Relaxed structures from a DFT study of MoO2Cl2 adsorbed on Si(111), with one CH3 on each top Si atom

They can include metastable forms and reference structures, such as a clean host or a free molecule. Learned potentials proposed many of the starting structures, and made any amorphous part.

A slab (C9Cl2H36MoO2Si54), relaxed in r2SCAN+rVV10 with the first 27 atoms held:
104
Lattice="11.531 0 0 -5.7655 9.9862 0 0 0 32" pbc="T T F"
H 1.919 1.111 5
H 5.762 1.111 5
H 9.606 1.111 5
H -0.003 4.44 5
H 3.841 4.44 5
H 7.684 4.44 5
H -1.925 7.769 5
H 1.919 7.769 5
H 5.762 7.769 5
Si 1.922 1.11 6.495
Si 5.766 1.11 6.495
Si 9.609 1.11 6.495
Si 0 4.438 6.495
Si 3.844 4.438 6.495
Si 7.687 4.438 6.495
Si -1.922 7.767 6.495
Si 1.922 7.767 6.495
Si 5.766 7.767 6.495
Si 0 0 7.28
Si 3.844 0 7.28
Si 7.687 0 7.28
Si -1.922 3.329 7.28
Si 1.922 3.329 7.28
Si 5.766 3.329 7.28
Si -3.844 6.657 7.28
Si 0 6.657 7.28
Si 3.844 6.657 7.28
Si 0.001 0 9.629
Si 3.845 0 9.629
Si -1.921 3.329 9.629
Si 1.923 3.329 9.629
Si 5.766 3.329 9.628
Si -3.843 6.658 9.628
Si 0.002 6.658 9.629
Si 3.843 6.658 9.628
Si 1.921 9.985 9.628
Si 0.001 2.219 10.416
Si 3.845 2.22 10.417
Si 7.688 2.218 10.412
Si -1.92 5.549 10.414
Si 1.923 5.548 10.418
Si 5.764 5.549 10.412
Si -3.842 8.877 10.416
Si -0.001 8.876 10.419
Si 3.843 8.877 10.415
Si 0.003 2.219 12.765
Si 3.846 2.219 12.768
Si 7.688 2.215 12.76
Si -1.917 5.548 12.762
Si 1.923 5.546 12.768
Si 5.763 5.55 12.759
Si -3.841 8.876 12.765
Si -0.001 8.874 12.77
Si 3.842 8.877 12.764
Si 7.687 4.438 13.535
Si 1.923 1.109 13.558
Si 5.768 1.108 13.56
Si 9.611 1.11 13.555
Si 0.001 4.437 13.562
Si 3.846 4.438 13.56
Si -1.923 7.764 13.565
Si 1.922 7.766 13.56
Si 5.765 7.769 13.552
C 7.692 4.441 15.438
C 1.927 1.111 15.463
C 5.775 1.112 15.466
C 9.608 1.112 15.459
C 0.004 4.436 15.465
C 3.859 4.442 15.466
C -1.926 7.761 15.47
C 1.926 7.766 15.465
C 5.77 7.77 15.456
H 8.595 0.996 15.847
H 8.326 3.639 15.819
H 6.684 4.298 15.832
H 8.078 5.389 15.818
H 6.383 6.955 15.843
H 6.173 8.706 15.847
H 2.533 0.291 15.854
H 6.378 0.29 15.856
H 10.214 0.294 15.854
H 0.915 0.998 15.857
H 4.764 1.003 15.861
H 2.335 2.045 15.852
H 6.189 2.044 15.855
H 10.01 2.048 15.852
H 0.612 3.617 15.854
H 4.46 3.619 15.856
H -1.005 4.324 15.864
H 2.848 4.338 15.866
H 0.41 5.37 15.859
H 4.278 5.373 15.852
H -1.337 6.932 15.867
H 2.536 6.949 15.855
H 0.915 7.645 15.859
H 4.761 7.646 15.853
H -2.94 7.662 15.86
H -1.506 8.689 15.862
H 2.329 8.702 15.856
O -2.06 5.358 18.166
Cl 8.03 2.478 18.608
Cl 6.279 5.775 18.619
Mo 8.209 4.684 19.051
O 8.583 4.878 20.673

A slab (C9Cl2H36MoO2Si54), relaxed in r2SCAN+rVV10 with the first 27 atoms held:
104
Lattice="11.531 0 0 -5.7655 9.9862 0 0 0 32" pbc="T T F"
H 1.919 1.111 5
H 5.762 1.111 5
H 9.606 1.111 5
H -0.003 4.44 5
H 3.841 4.44 5
H 7.684 4.44 5
H -1.925 7.769 5
H 1.919 7.769 5
H 5.762 7.769 5
Si 1.922 1.11 6.495
Si 5.766 1.11 6.495
Si 9.609 1.11 6.495
Si 0 4.438 6.495
Si 3.844 4.438 6.495
Si 7.687 4.438 6.495
Si -1.922 7.767 6.495
Si 1.922 7.767 6.495
Si 5.766 7.767 6.495
Si 0 0 7.28
Si 3.844 0 7.28
Si 7.687 0 7.28
Si -1.922 3.329 7.28
Si 1.922 3.329 7.28
Si 5.766 3.329 7.28
Si -3.844 6.657 7.28
Si 0 6.657 7.28
Si 3.844 6.657 7.28
Si 0 0 9.628
Si 3.845 0 9.628
Si 7.687 0 9.629
Si -1.923 3.33 9.628
Si 1.922 3.329 9.628
Si 5.767 3.329 9.628
Si -3.843 6.656 9.628
Si 0 6.658 9.629
Si 3.844 6.657 9.629
Si -0.001 2.22 10.412
Si 3.845 2.22 10.412
Si 7.688 2.219 10.418
Si -1.922 5.549 10.418
Si 1.922 5.548 10.416
Si 5.766 5.547 10.415
Si -3.843 8.876 10.412
Si 0 8.877 10.418
Si 3.843 8.877 10.415
Si -0.003 2.221 12.76
Si 3.847 2.218 12.76
Si 7.688 2.218 12.768
Si 1.923 5.547 12.765
Si 5.766 5.545 12.764
Si -1.921 5.55 12.769
Si -3.844 8.872 12.76
Si 0 8.876 12.768
Si 3.843 8.875 12.765
Si 1.92 1.109 13.537
Si 5.766 1.109 13.561
Si 9.611 1.108 13.559
Si 0.001 4.438 13.558
Si 3.844 4.436 13.556
Si 7.689 4.437 13.559
Si -1.923 7.77 13.564
Si 1.922 7.766 13.559
Si 5.765 7.764 13.552
C 1.924 1.114 15.441
C 5.768 1.113 15.463
C 9.622 1.108 15.465
C 0.006 4.435 15.464
C 3.841 4.436 15.461
C 7.688 4.439 15.464
C -1.928 7.776 15.469
C 1.924 7.767 15.464
C 5.769 7.771 15.456
H 2.523 0.287 15.826
H 0.91 1.015 15.833
H 2.348 2.045 15.82
H 2.827 4.331 15.848
H 6.181 8.707 15.839
H 6.381 0.3 15.857
H 10.232 0.29 15.852
H 4.761 0.987 15.864
H 8.612 0.991 15.862
H 10.029 2.043 15.854
H 6.167 2.051 15.852
H 0.616 3.617 15.852
H 4.436 3.61 15.856
H 8.293 3.619 15.855
H -1.005 4.317 15.858
H 6.676 4.326 15.855
H 0.412 5.369 15.855
H 4.256 5.366 15.853
H 8.097 5.373 15.853
H 2.527 6.945 15.855
H -1.322 6.958 15.863
H 6.375 6.954 15.852
H -2.941 7.659 15.858
H 0.912 7.658 15.857
H 4.758 7.663 15.853
H -1.526 8.71 15.865
H 2.336 8.7 15.854
O 3.709 0.302 18.205
Cl 2.121 3.106 18.645
Cl -5.219 9.708 18.668
Mo 2.417 0.912 19.093
O 2.805 0.743 20.715

A slab (C9Cl2H36MoO2Si54), relaxed in r2SCAN+rVV10 with the first 27 atoms held:
104
Lattice="11.531 0 0 -5.7655 9.9862 0 0 0 32" pbc="T T F"
H 1.919 1.111 5
H 5.762 1.111 5
H 9.606 1.111 5
H -0.003 4.44 5
H 3.841 4.44 5
H 7.684 4.44 5
H -1.925 7.769 5
H 1.919 7.769 5
H 5.762 7.769 5
Si 1.922 1.11 6.495
Si 5.766 1.11 6.495
Si 9.609 1.11 6.495
Si 0 4.438 6.495
Si 3.844 4.438 6.495
Si 7.687 4.438 6.495
Si -1.922 7.767 6.495
Si 1.922 7.767 6.495
Si 5.766 7.767 6.495
Si 0 0 7.28
Si 3.844 0 7.28
Si 7.687 0 7.28
Si -1.922 3.329 7.28
Si 1.922 3.329 7.28
Si 5.766 3.329 7.28
Si -3.844 6.657 7.28
Si 0 6.657 7.28
Si 3.844 6.657 7.28
Si 0 0 9.629
Si 3.845 0 9.628
Si 7.685 0 9.628
Si -1.922 3.329 9.629
Si 1.922 3.328 9.629
Si 5.766 3.327 9.628
Si -3.843 6.657 9.628
Si 0 6.657 9.629
Si 3.843 6.657 9.628
Si -0.001 2.22 10.416
Si 3.844 2.219 10.416
Si 7.688 2.218 10.418
Si -1.922 5.548 10.418
Si 1.922 5.548 10.417
Si 5.766 5.546 10.413
Si -3.842 8.877 10.413
Si -0.001 8.876 10.419
Si 3.842 8.877 10.412
Si 0 2.219 12.766
Si 3.845 2.218 12.766
Si 7.688 2.217 12.768
Si -1.923 5.546 12.768
Si 1.922 5.546 12.766
Si 5.767 5.542 12.761
Si -3.841 8.877 12.761
Si -0.002 8.874 12.77
Si 3.841 8.877 12.76
Si 5.765 7.765 13.537
Si 1.922 1.109 13.555
Si 5.766 1.108 13.56
Si 9.611 1.107 13.56
Si -0.001 4.438 13.56
Si 3.844 4.438 13.559
Si 7.687 4.436 13.561
Si -1.925 7.765 13.565
Si 1.922 7.765 13.558
C 5.767 7.771 15.44
C 1.922 1.112 15.459
C 5.767 1.108 15.465
C 9.616 1.103 15.466
C 0.002 4.44 15.465
C 3.851 4.444 15.464
C 7.687 4.435 15.463
C -1.93 7.766 15.47
C 1.931 7.762 15.463
H 0.908 1.001 15.849
H 2.331 2.045 15.85
H 2.537 6.94 15.848
H 6.374 6.95 15.828
H 4.753 7.661 15.829
H 6.179 8.708 15.82
H 2.522 0.291 15.854
H 6.372 0.287 15.855
H 10.227 0.286 15.856
H 4.755 0.994 15.857
H 8.605 0.984 15.86
H 6.176 2.041 15.856
H 10.02 2.039 15.857
H 0.607 3.62 15.856
H 4.453 3.622 15.856
H 8.293 3.616 15.854
H -1.01 4.328 15.859
H 2.84 4.339 15.861
H 6.676 4.321 15.858
H 0.411 5.374 15.853
H 4.266 5.376 15.851
H 8.09 5.367 15.863
H -1.316 6.953 15.863
H -2.94 7.639 15.864
H 0.921 7.649 15.861
H -1.532 8.705 15.86
H 2.344 8.694 15.856
O 7.184 6.341 18.244
Cl 4 6.874 18.64
Cl -4.886 9.513 18.669
Mo 6.157 7.353 19.11
O 6.43 7.061 20.738

A slab (C9Cl2H36MoO2Si54), relaxed in r2SCAN+rVV10 with the first 27 atoms held:
104
Lattice="11.531 0 0 -5.7655 9.9862 0 0 0 32" pbc="T T F"
H 1.919 1.111 5
H 5.762 1.111 5
H 9.606 1.111 5
H -0.003 4.44 5
H 3.841 4.44 5
H 7.684 4.44 5
H -1.925 7.769 5
H 1.919 7.769 5
H 5.762 7.769 5
Si 1.922 1.11 6.495
Si 5.766 1.11 6.495
Si 9.609 1.11 6.495
Si 0 4.438 6.495
Si 3.844 4.438 6.495
Si 7.687 4.438 6.495
Si -1.922 7.767 6.495
Si 1.922 7.767 6.495
Si 5.766 7.767 6.495
Si 0 0 7.28
Si 3.844 0 7.28
Si 7.687 0 7.28
Si -1.922 3.329 7.28
Si 1.922 3.329 7.28
Si 5.766 3.329 7.28
Si -3.844 6.657 7.28
Si 0 6.657 7.28
Si 3.844 6.657 7.28
Si 0.001 0 9.629
Si 7.687 0 9.629
Si -1.921 3.328 9.629
Si 1.921 3.329 9.628
Si 5.766 3.328 9.628
Si -3.841 6.657 9.628
Si -0.001 6.658 9.628
Si 3.844 6.658 9.628
Si -1.922 9.984 9.628
Si 0 2.219 10.418
Si 3.843 2.217 10.412
Si 7.687 2.219 10.418
Si -1.921 5.547 10.42
Si 1.919 5.549 10.413
Si 5.767 5.548 10.412
Si -3.845 8.875 10.418
Si -0.001 8.877 10.418
Si 3.844 8.877 10.417
Si 0.002 2.218 12.767
Si 3.843 2.213 12.759
Si 7.687 2.217 12.768
Si -1.918 5.545 12.771
Si 1.919 5.55 12.76
Si 5.77 5.548 12.759
Si -3.844 8.874 12.768
Si 0 8.876 12.768
Si 3.844 8.875 12.766
Si 3.844 4.436 13.532
Si 1.921 1.107 13.561
Si 5.763 1.11 13.561
Si 9.61 1.109 13.559
Si 0.004 4.436 13.567
Si 7.688 4.437 13.559
Si -1.921 7.765 13.561
Si 1.921 7.767 13.559
Si 5.764 7.764 13.561
C 3.832 4.44 15.432
C 1.921 1.102 15.463
C 5.757 1.12 15.466
C 9.61 1.111 15.464
C 0.014 4.436 15.471
C 7.682 4.44 15.464
C -1.919 7.766 15.465
C 1.922 7.774 15.462
C 5.761 7.756 15.466
H 4.448 3.634 15.834
H 2.815 4.307 15.804
H 4.214 5.387 15.819
H 2.327 8.711 15.848
H 2.525 0.281 15.853
H 6.355 0.298 15.864
H 10.212 0.29 15.856
H 0.908 0.984 15.853
H 4.743 1.018 15.857
H 8.597 1.001 15.854
H 2.325 2.03 15.868
H 10.02 2.045 15.853
H 6.171 2.053 15.853
H 0.611 3.609 15.862
H 8.286 3.621 15.859
H -0.999 4.332 15.865
H 6.669 4.328 15.854
H 0.435 5.362 15.867
H 8.089 5.374 15.855
H 6.359 6.93 15.855
H -1.307 6.95 15.855
H 2.526 6.958 15.863
H -2.93 7.645 15.858
H 4.747 7.646 15.855
H 0.912 7.656 15.858
H -1.517 8.702 15.856
H 6.173 8.685 15.862
O 2.178 5.644 18.172
O 2.844 3.004 18.303
Cl 5.333 5.063 18.722
Mo 3.15 4.522 18.962
Cl 2.63 4.5 21.154
